Relaxed structures from a DFT study of N2 adsorbed on Rh(111) precovered with 4.0 NH per nm²

They can include metastable forms and reference structures, such as a clean host or a free molecule. Learned potentials proposed many of the starting structures, and made any amorphous part.

A slab (H4N6Rh64), relaxed in rev-vdW-DF2 with the first 32 atoms held:
74
Lattice="10.7803 0 0 -5.3901 9.336 0 0 0 22.5" pbc="T T F"
Rh 0 1.556 6
Rh 2.695 1.556 6
Rh 5.39 1.556 6
Rh 8.085 1.556 6
Rh -1.347 3.89 6
Rh 1.347 3.89 6
Rh 4.043 3.89 6
Rh 6.738 3.89 6
Rh -2.695 6.224 6
Rh 0 6.224 6
Rh 2.695 6.224 6
Rh 5.39 6.224 6
Rh -4.043 8.558 6
Rh -1.348 8.558 6
Rh 1.348 8.558 6
Rh 4.043 8.558 6
Rh 1.347 0.778 8.2
Rh 4.043 0.778 8.2
Rh 6.738 0.778 8.2
Rh 9.433 0.778 8.2
Rh 0 3.112 8.2
Rh 2.695 3.112 8.2
Rh 5.39 3.112 8.2
Rh 8.085 3.112 8.2
Rh -1.347 5.446 8.2
Rh 1.347 5.446 8.2
Rh 4.043 5.446 8.2
Rh 6.738 5.446 8.2
Rh -2.695 7.78 8.2
Rh 0 7.78 8.2
Rh 2.695 7.78 8.2
Rh 5.39 7.78 8.2
Rh -1.349 2.34 10.344
Rh 4.032 2.34 10.342
Rh 1.341 7 10.344
Rh 6.731 7.006 10.344
Rh 5.385 0 10.37
Rh 10.775 0.001 10.371
Rh 1.346 2.344 10.391
Rh 6.735 2.338 10.37
Rh 0.008 4.664 10.392
Rh 2.686 4.665 10.391
Rh 5.397 4.663 10.373
Rh 8.083 4.668 10.37
Rh -1.349 7.004 10.37
Rh 4.039 7.006 10.371
Rh -2.688 9.332 10.373
Rh 2.702 9.332 10.372
Rh 6.732 3.894 12.495
Rh -1.354 8.561 12.495
Rh 4.037 8.561 12.498
Rh 0.011 1.532 12.607
Rh 2.666 1.523 12.609
Rh 5.418 1.54 12.627
Rh 8.04 1.535 12.621
Rh -1.371 3.934 12.612
Rh 4.057 3.932 12.609
Rh -2.676 6.213 12.627
Rh -0.049 6.222 12.612
Rh 2.722 6.227 12.607
Rh 5.349 6.208 12.622
Rh -4.049 8.601 12.622
Rh 1.343 8.607 12.621
Rh 1.345 3.892 12.717
N 4.037 2.337 13.786
N 9.416 2.337 13.785
N 1.336 7.015 13.785
N 6.723 7.011 13.797
N 1.34 3.895 14.621
H 4.032 2.34 14.814
H 9.419 2.337 14.813
H 1.338 7.013 14.813
H 6.718 7.013 14.824
N 1.343 3.893 15.743

A slab (H4N6Rh64), relaxed in rev-vdW-DF2 with the first 32 atoms held:
74
Lattice="10.7803 0 0 -5.3901 9.336 0 0 0 22.5" pbc="T T F"
Rh 0 1.556 6
Rh 2.695 1.556 6
Rh 5.39 1.556 6
Rh 8.085 1.556 6
Rh -1.347 3.89 6
Rh 1.347 3.89 6
Rh 4.043 3.89 6
Rh 6.738 3.89 6
Rh -2.695 6.224 6
Rh 0 6.224 6
Rh 2.695 6.224 6
Rh 5.39 6.224 6
Rh -4.043 8.558 6
Rh -1.348 8.558 6
Rh 1.348 8.558 6
Rh 4.043 8.558 6
Rh 1.347 0.778 8.2
Rh 4.043 0.778 8.2
Rh 6.738 0.778 8.2
Rh 9.433 0.778 8.2
Rh 0 3.112 8.2
Rh 2.695 3.112 8.2
Rh 5.39 3.112 8.2
Rh 8.085 3.112 8.2
Rh -1.347 5.446 8.2
Rh 1.347 5.446 8.2
Rh 4.043 5.446 8.2
Rh 6.738 5.446 8.2
Rh -2.695 7.78 8.2
Rh 0 7.78 8.2
Rh 2.695 7.78 8.2
Rh 5.39 7.78 8.2
Rh 2.688 0.002 10.341
Rh 8.083 0.001 10.346
Rh 5.385 4.673 10.341
Rh 0 0.002 10.383
Rh 5.389 0.005 10.374
Rh -1.339 2.329 10.371
Rh 1.343 2.339 10.385
Rh 4.046 2.332 10.379
Rh 6.733 2.332 10.374
Rh -0.002 4.669 10.38
Rh 2.688 4.67 10.385
Rh 8.078 4.67 10.359
Rh -4.035 6.998 10.394
Rh -1.353 7.007 10.359
Rh 1.355 6.997 10.37
Rh 4.041 7 10.383
Rh -0.02 1.596 12.506
Rh 5.393 1.555 12.495
Rh 2.65 6.221 12.506
Rh 2.693 1.575 12.602
Rh 8.083 1.609 12.616
Rh -1.372 3.873 12.621
Rh 4.025 3.882 12.602
Rh 6.718 3.872 12.624
Rh -2.679 6.215 12.601
Rh 0.002 6.253 12.621
Rh 5.389 6.27 12.63
Rh -4.083 8.536 12.63
Rh 1.301 8.534 12.616
Rh 4.06 8.548 12.638
Rh -1.342 8.584 12.624
Rh 1.378 3.872 12.723
N 2.669 0.015 13.808
N 8.057 0.016 13.787
N 5.365 4.683 13.808
N -1.343 5.443 13.83
N 1.371 3.876 14.638
H 2.681 0.028 14.835
H 8.045 0.023 14.814
H 5.359 4.666 14.835
H -1.351 5.448 14.857
N 1.374 3.873 15.759

A slab (H4N6Rh64), relaxed in rev-vdW-DF2 with the first 32 atoms held:
74
Lattice="10.7803 0 0 -5.3901 9.336 0 0 0 22.5" pbc="T T F"
Rh 0 1.556 6
Rh 2.695 1.556 6
Rh 5.39 1.556 6
Rh 8.085 1.556 6
Rh -1.347 3.89 6
Rh 1.347 3.89 6
Rh 4.043 3.89 6
Rh 6.738 3.89 6
Rh -2.695 6.224 6
Rh 0 6.224 6
Rh 2.695 6.224 6
Rh 5.39 6.224 6
Rh -4.043 8.558 6
Rh -1.348 8.558 6
Rh 1.348 8.558 6
Rh 4.043 8.558 6
Rh 1.347 0.778 8.2
Rh 4.043 0.778 8.2
Rh 6.738 0.778 8.2
Rh 9.433 0.778 8.2
Rh 0 3.112 8.2
Rh 2.695 3.112 8.2
Rh 5.39 3.112 8.2
Rh 8.085 3.112 8.2
Rh -1.347 5.446 8.2
Rh 1.347 5.446 8.2
Rh 4.043 5.446 8.2
Rh 6.738 5.446 8.2
Rh -2.695 7.78 8.2
Rh 0 7.78 8.2
Rh 2.695 7.78 8.2
Rh 5.39 7.78 8.2
Rh 10.771 0.004 10.332
Rh 4.044 2.334 10.334
Rh 8.081 4.666 10.332
Rh 1.344 7.008 10.335
Rh 2.695 0.003 10.37
Rh 5.386 0 10.384
Rh 8.086 0.004 10.403
Rh 1.349 2.33 10.373
Rh 6.744 2.334 10.4
Rh 9.42 2.329 10.402
Rh 0.002 4.671 10.369
Rh 2.688 4.666 10.386
Rh 5.393 4.66 10.371
Rh -1.346 6.998 10.372
Rh 4.041 7.006 10.371
Rh 6.729 6.999 10.386
Rh 1.303 3.875 12.526
Rh 5.343 6.205 12.524
Rh -1.395 8.539 12.524
Rh 0.023 1.598 12.616
Rh 2.704 1.571 12.603
Rh 5.389 1.552 12.61
Rh -1.312 3.905 12.606
Rh 4.048 3.936 12.631
Rh 6.742 3.921 12.589
Rh 0.01 6.232 12.609
Rh 2.727 6.223 12.628
Rh -2.688 6.274 12.629
Rh -4.003 8.556 12.627
Rh 1.335 8.576 12.606
Rh 4.068 8.555 12.588
Rh 8.046 1.54 12.712
N 0.019 0.014 13.801
N 4.046 2.359 13.814
N -2.681 4.69 13.8
N 1.363 7.011 13.813
N 8.042 1.547 14.628
H 0.005 0.01 14.828
H 4.031 2.351 14.841
H -2.687 4.676 14.828
H 1.351 7.006 14.841
N 8.048 1.552 15.749
